Relaxed structures: amorphous C40B38N16Si6 at 3.247 g/cm³

A learned potential made each cell by melting and quenching, and DFT then relaxed it at 0 K.

A cell of the glass, at a fixed density (38 B, 40 C, 16 N and 6 Si atoms), relaxed in r2SCAN+rVV10:
100
Lattice="8.6915 0 0 0 8.6915 0 0 0 8.6915" pbc="T T T"
N 4.106 5.854 0.138
B 5.015 2.793 0.31
B 6.758 2.927 0.332
B 1.037 4.992 0.306
Si 8.388 8.623 0.252
C 4.705 0.996 0.385
B 8.397 2.676 0.362
C 5.985 7.441 0.505
C 7.444 7.066 0.563
C 7.414 1.473 0.795
N 2.208 2.099 0.788
B 2.95 5.126 0.779
B 6.095 4.249 1.016
B 2.235 7.534 1.005
N 1.767 6.047 1.196
B 4.889 6.574 1.176
C 0.437 3.7 1.316
B 3.689 1.783 1.36
B 5.186 8.505 1.416
B 1.884 3.334 1.535
N 0.917 8.363 1.495
C 4.333 3.244 1.848
C 3.124 4.1 2.002
B 7.643 6.478 1.986
C 3.52 8.005 2.038
Si 1.494 1.159 2.146
C 7.058 4.962 2.146
B 7.218 1.252 2.299
C 3.295 0.741 2.528
C 8.246 4.1 2.492
C 4.872 6.067 2.605
B 0.242 7.519 2.626
C 6.148 0.103 2.672
B 5.581 4.739 2.696
B 1.229 6.098 2.656
N 8.567 1.484 2.978
B 7.159 7.713 3.091
C 5.115 3.369 3.179
B 6.261 6.271 3.204
B 3.714 6.94 3.215
B 7.84 2.831 3.332
C 0.45 4.954 3.366
C 6.18 2.387 3.481
B 2.9 4.595 3.528
C 5.544 0.954 3.709
N 2.48 6.204 3.651
C 4.05 0.959 3.824
C 1.494 4.136 3.861
C 8.374 8.006 3.987
C 4.046 3.59 4.244
C 8.638 0.726 4.289
B 3.359 2.218 4.395
B 1.441 0.715 4.651
N 1.989 1.981 4.664
B 8.436 5.368 4.748
B 3.703 8.458 4.746
C 6.286 1.59 4.822
C 5.951 6.499 4.806
C 8.196 2.97 4.871
B 1.102 3.135 4.886
B 2.102 6.713 5.05
B 5.975 4.97 5.07
B 4.483 6.995 5.136
C 8.274 7.068 5.142
N 2.214 8.263 5.131
C 7.784 1.557 5.22
C 7.518 4.217 5.368
C 4.738 4.081 5.476
C 0.71 6.371 5.642
C 6.934 7.142 5.707
N 3.327 6.222 6.009
C 5.562 1.855 6.137
N 1.612 3.972 6.128
C 4.586 8.326 6.066
B 4.172 1.103 6.257
C 5.446 3.247 6.518
B 0.632 5.102 6.485
Si 3.253 4.568 6.577
B 6.052 8.369 6.633
C 6.728 4.037 6.701
B 8.007 1.315 6.771
Si 1.769 0.026 6.893
C 2.886 1.5 6.988
N 6.474 1.102 7.098
B 6.661 6.58 7.11
N 0.129 0.145 7.304
C 6.16 5.211 7.336
Si 3.947 7.112 7.444
N 0.095 2.544 7.573
Si 1.847 2.812 7.65
N 4.584 3.501 7.735
B 7.878 3.733 7.729
N 5.659 7.49 7.821
C 8.647 5.188 7.921
C 7.714 6.225 8.104
B 3.509 0.651 8.199
N 2.338 4.423 8.235
C 2.664 8.025 8.269
B 5.143 4.838 8.367
B 6.114 1.442 8.516

A cell of the glass, at a fixed density (38 B, 40 C, 16 N and 6 Si atoms), relaxed in r2SCAN+rVV10:
100
Lattice="8.6915 0 0 0 8.6915 0 0 0 8.6915" pbc="T T T"
B 6.208 5.564 0.02
B 6.685 8.643 0.354
B 0.983 3.184 0.477
B 7.469 4.273 0.614
B 0.58 0.167 0.681
B 7.889 5.986 0.673
N 6.59 6.873 0.739
N 6.227 3.209 0.811
B 3.605 6.587 0.836
C 5.24 4.351 0.859
B 3.182 1.295 1.038
C 4.143 8.052 0.97
C 0.555 1.757 1.132
C 2.713 8.551 1.116
B 3.622 3.761 1.257
C 1.315 4.234 1.647
C 6.263 0.523 1.755
B 8.563 4.917 1.858
N 0.552 7.978 1.949
B 6.01 2.147 1.97
C 3.473 2.384 2.043
B 6.144 6.989 2.15
B 8.28 1.981 2.221
C 2.766 4.659 2.196
C 5.054 8.305 2.158
B 1.182 2.765 2.301
C 3.435 6.043 2.265
C 1.938 8.207 2.296
B 5.176 4.642 2.364
B 0.058 6.601 2.369
C 7.29 0.777 2.809
C 4.726 2.327 2.814
C 4.971 6.045 2.797
N 7.403 7.038 3.037
C 7.08 2.148 3.197
C 2.423 2.613 3.206
N 7.924 4.545 3.179
B 2.521 6.938 3.184
B 8.243 8.377 3.213
C 5.022 3.631 3.497
B 8.169 3.188 3.586
C 2.677 4.066 3.633
N 1.218 6.249 3.597
C 4.575 8.451 3.606
B 2.002 0.184 3.651
B 4.537 1.275 3.956
B 1.453 4.888 4.121
Si 7.073 5.685 4.139
C 2.664 1.542 4.218
C 5.287 6.114 4.231
C 3.318 7.824 4.227
C 0.614 0.011 4.361
B 6.086 3.127 4.52
C 3.94 4.064 4.519
B 5.453 7.61 4.603
N 0.207 2.998 4.953
Si 0.692 7.085 5.059
Si 1.074 1.513 5.15
C 5.272 1.863 5.235
C 4.481 5.283 5.175
C 0.718 4.32 5.337
B 3.661 1.532 5.519
C 6.835 4.064 5.601
C 7.896 6.32 5.566
B 6.236 0.776 5.727
C 3.111 7.849 5.66
N 7.553 1.244 5.813
B 4.16 3.023 5.833
N 6.024 8.065 5.757
B 7.645 2.747 5.918
C 8.146 4.934 5.958
B 3.762 6.41 5.979
C 2.065 6.918 6.242
B 5.566 4.721 6.316
N 3.441 0.32 6.438
B 6.852 7.023 6.538
C 1.489 4.391 6.672
N 1.244 1.642 6.926
B 2.436 5.567 6.995
N 4.753 3.578 7.158
C 5.851 5.929 7.238
Si 8.294 1.152 7.314
C 0.126 4.899 7.339
C 4.534 6.657 7.319
B 2.394 0.782 7.544
N 7.672 2.735 7.492
B 1.441 3.085 7.502
B 7.949 7.349 7.696
Si 4.555 8.412 7.821
Si 5.929 2.47 7.931
B 1.539 7.002 7.887
N 5.858 0.778 7.988
C 0.22 6.19 8.12
C 8.434 3.726 8.189
C 3.496 5.807 8.175
N 3.231 1.702 8.374
B 4.073 4.324 8.363
C 1.876 8.36 8.549
N 8.096 8.629 8.46
B 2.799 3.04 8.565

A cell of the glass, at a fixed density (38 B, 40 C, 16 N and 6 Si atoms), relaxed in r2SCAN+rVV10:
100
Lattice="8.6915 0 0 0 8.6915 0 0 0 8.6915" pbc="T T T"
C 6.238 6.211 0.029
B 5.456 8.425 0.055
C 8.621 0.13 0.208
N 7.326 3.624 0.16
C 1.113 5.443 0.28
B 1.326 8.227 0.317
B 1.475 3.866 0.429
C 3.995 4.853 0.578
B 7.782 7.558 0.691
Si 6.486 2.158 0.821
B 6.563 4.721 0.788
C 6.211 7.413 0.834
B 8.649 3.138 0.885
B 3.907 3.208 0.857
B 0.044 1.362 1.144
B 3.423 8.023 1.304
B 2.214 1.572 1.507
C 2.443 3.395 1.6
B 1.04 6.204 1.597
C 1.845 7.558 1.565
N 5.068 2.601 1.69
B 5.194 7.747 1.92
C 7.478 1.251 2.02
C 3.918 5.312 2.029
N 3.273 0.671 2.081
C 8.309 6.756 2.127
C 6.423 4.921 2.242
C 3.971 6.815 2.285
C 0.104 3.092 2.445
C 1.28 2.171 2.501
C 2.727 4.501 2.643
B 4.413 1.527 2.654
B 5.798 3.519 2.723
C 5.064 4.869 2.848
C 6.864 0.435 2.891
N 1.613 5.479 2.865
C 1.399 8.04 2.935
C 5.429 0.349 2.983
C 0.029 7.755 3.018
B 7.279 5.965 3.05
B 7.833 2.279 3.413
B 2.802 8.676 3.406
Si 0.534 4.336 3.566
C 3.524 7.243 3.653
B 5.178 7.729 3.669
B 1.396 1.282 3.788
B 1.889 6.641 3.817
C 3.641 2.237 3.934
N 6.566 2.903 3.852
C 7.586 8.242 3.853
B 2.891 3.698 4.043
C 6.608 7.099 4.103
N 7.972 5.14 4.323
C 4.935 5.156 4.294
C 2.796 1.09 4.41
C 0.041 1.524 4.495
B 4.404 6.553 4.707
B 5.94 2.309 4.927
N 1.488 3.833 4.903
C 7.927 0.398 5.037
N 4.548 2.743 5.027
C 4.082 4.176 4.964
Si 6.487 4.935 5.158
N 1.228 6.445 5.167
B 8.657 5.736 5.45
N 6.497 1 5.618
B 0.785 2.467 5.561
C 6.496 6.739 5.65
B 5.245 0.144 5.811
B 2.804 0.788 5.887
C 5.094 7.297 5.935
B 1.574 4.959 6.002
B 1.181 7.669 5.954
C 8.542 8.36 6.218
N 2.057 2.1 6.351
C 3.95 4.451 6.439
N 2.418 8.147 6.445
N 4.25 0.947 6.469
N 6.408 3.901 6.525
Si 3.68 2.659 6.616
B 7.584 7.13 6.657
C 0.115 4.936 6.783
C 8.315 2.255 6.901
C 2.839 5.314 6.9
B 6.982 1.375 6.999
Si 3.665 6.98 7.038
B 5.278 4.492 7.16
B 7.67 3.682 7.291
B 8.569 0.629 7.443
B 4.483 1.005 7.928
Si 1.104 2.476 7.89
B 2.443 8.514 7.937
C 0.123 5.642 8.025
N 6.039 1.125 8.161
C 7.654 6.527 8.158
N 3.729 2.214 8.362
B 2.589 4.996 8.409
C 5.242 5.217 8.486
C 3.943 8.123 8.503
B 2.451 1.346 8.606

A cell of the glass, at a fixed density (38 B, 40 C, 16 N and 6 Si atoms), relaxed in r2SCAN+rVV10:
100
Lattice="8.6915 0 0 0 8.6915 0 0 0 8.6915" pbc="T T T"
B 6.213 7 0.136
N 0.302 8.443 0.139
B 2.988 2.182 0.195
B 7.43 4.274 0.247
C 8.185 5.739 0.25
B 4.57 5.908 0.3
N 2.088 5.155 0.416
C 5.986 1.024 0.529
C 7.36 1.314 0.506
Si 1.434 7.045 0.501
B 5.055 3.48 0.614
B 4.077 8.367 0.559
N 1.813 1.597 0.852
N 3.829 2.959 1.249
C 8.156 0.278 1.258
C 6.194 4.182 1.395
N 2.802 7.857 1.413
C 5.183 0.294 1.539
B 7.966 2.379 1.5
B 0.93 2.423 1.666
N 4.176 5.74 1.728
C 6.507 6.827 1.69
B 8 6.054 1.809
Si 2.971 4.387 1.918
C 7.372 3.658 2.005
B 5.708 5.502 2.188
Si 4.432 1.713 2.333
B 3.268 6.777 2.286
B 7.678 7.882 2.263
Si 1.906 0.428 2.419
N 0.307 7.063 2.414
C 0.184 1.197 2.499
N 1.565 3.446 2.497
B 5.832 7.95 2.596
C 8.042 4.754 2.71
N 3.037 1.476 3.316
B 0.653 4.296 3.26
N 5.557 2.217 3.444
N 3.456 4.104 3.609
C 2.555 6.544 3.591
C 7.084 8.673 3.628
B 2.441 2.87 3.685
N 5.801 5.144 3.739
B 1.005 6.868 3.73
C 8.127 1.127 3.824
C 2.122 8.002 4.016
Si 5.046 3.65 4.115
B 7.305 5.052 4.129
C 5.35 7.402 4.087
B 5.873 0.971 4.249
B 3.193 0.382 4.521
B 3.379 5.498 4.475
C 4.943 6.03 4.598
B 7.549 2.336 4.678
C 6.809 7.61 4.708
N 4.676 8.583 4.681
C 0.742 4.113 4.765
C 1.627 2.956 5.023
C 7.904 3.793 5.071
C 7.582 6.329 5.063
C 0.087 0.71 5.207
B 0.954 8.13 5.152
C 0.36 6.487 5.312
C 6.53 1.525 5.586
C 1.104 5.202 5.725
B 1.2 1.653 5.819
C 4.768 3.401 5.85
C 2.573 5.477 5.835
C 2.752 1.012 5.937
B 6.497 8.43 6.002
Si 3.078 2.836 6.073
N 5.366 5.89 6.071
C 4.933 8.379 6.161
C 7.629 0.727 6.364
B 5.575 2.234 6.465
B 6.99 5.795 6.457
C 0.759 7.474 6.514
C 7.728 4.299 6.552
B 4.926 4.681 6.666
C 2.998 6.485 6.694
B 3.974 0.653 6.815
B 4.5 6.996 6.808
C 0.5 4.558 6.974
B 2.463 0.169 7.43
N 0.628 1.948 7.422
B 1.175 3.237 7.379
C 2.028 7.298 7.36
B 8.28 7.805 7.511
B 7.85 1.81 7.633
C 7.194 3.381 7.632
N 2.61 3.231 7.725
B 5.675 3.207 7.836
C 7.325 6.575 7.882
B 3.056 4.622 8.015
B 5.121 1.606 8.093
C 4.625 4.626 8.177
B 1.246 0.877 8.322
C 3.71 0.898 8.311
B 0.725 5.08 8.403
C 4.766 7.229 8.372

A cell of the glass, at a fixed density (38 B, 40 C, 16 N and 6 Si atoms), relaxed in r2SCAN+rVV10:
100
Lattice="8.6915 0 0 0 8.6915 0 0 0 8.6915" pbc="T T T"
C 5.97 7.265 0.143
C 5.617 1.144 0.316
N 1.099 2.007 0.262
C 8.498 5.622 0.348
B 8.652 7.254 0.339
B 4.042 1.165 0.419
B 5.767 2.617 0.529
C 7.974 0.239 0.554
N 1.189 5.15 0.574
B 3.859 5.753 0.915
B 1.746 7.766 0.895
C 3.113 8.588 0.879
B 6.472 0.144 1.15
C 3.019 3.461 1.202
N 6.267 5.173 1.307
C 3.581 2.214 1.398
Si 1.643 1.028 1.541
C 0.256 8.264 1.464
C 3.985 4.47 1.718
B 5.921 6.602 1.726
Si 7.854 4.686 1.752
C 6.222 2.905 1.952
C 4.366 6.656 2.021
N 7.708 3.045 2.094
B 5.477 4.261 2.145
B 1.493 5.473 2.093
C 3.851 8.077 2.119
B 2.562 4.276 2.441
C 1.72 7.049 2.384
C 6.32 0.345 2.742
C 4.072 1.908 2.669
C 0.334 7.639 2.803
B 4.64 0.466 2.963
B 5.723 1.894 2.959
N 0.214 5.218 2.952
B 4.228 5.422 3.125
C 2.78 7.684 3.065
C 0.954 1.212 3.178
B 8.454 2.318 3.171
C 6.618 6.603 3.263
B 8.157 6.531 3.438
C 2.458 3.44 3.703
C 0.263 0.013 3.793
C 3.417 2.388 3.82
C 5.94 5.242 3.774
C 7.461 0.374 3.877
C 6.364 7.985 3.916
B 1.317 2.419 3.988
C 6.237 2.528 4.305
B 6.757 3.995 4.356
C 3.089 7.995 4.395
C 4.212 0.282 4.461
C 7.465 1.723 4.479
C 3.454 5.379 4.475
Si 0.605 5.136 4.646
C 2.39 4.452 4.796
B 8.607 2.777 4.864
C 3.698 1.62 4.974
C 5.369 8.215 4.989
C 8.591 6.692 5.133
C 0.564 8.075 5.187
B 5.059 2.474 5.32
N 8.015 4.091 5.26
B 5.491 5.05 5.334
B 3.53 6.649 5.279
C 1.233 2.315 5.603
B 2.097 7.976 5.619
N 4.807 3.915 5.798
B 1.994 3.623 6.122
B 5.119 7.116 6.127
B 2.631 1.711 6.157
B 8.534 1.665 6.204
N 6.057 5.965 6.332
B 7.497 6.597 6.287
C 8.615 0.138 6.374
N 2.512 6.695 6.351
B 5.989 8.685 6.407
C 5.561 1.567 6.498
C 7.392 8.116 6.791
N 2.432 0.374 6.866
B 8.342 4.069 7.046
N 3.037 2.952 7.144
B 4.361 3.533 7.099
N 1.149 4.35 7.098
B 6.424 2.469 7.346
B 3.695 6.878 7.266
B 1.133 8.55 7.266
C 7.907 2.56 7.411
B 4.952 0.813 7.649
Si 1.852 5.846 7.726
B 4.971 7.834 7.718
N 7.818 5.295 7.754
B 3.472 8.677 7.91
N 5.515 3.573 8.064
Si 6.132 5.382 8.185
N 3.579 5.727 8.183
N 1.182 7.41 8.182
B 7.194 7.937 8.253
B 8.489 1.647 8.537
Si 1.886 3.47 8.516
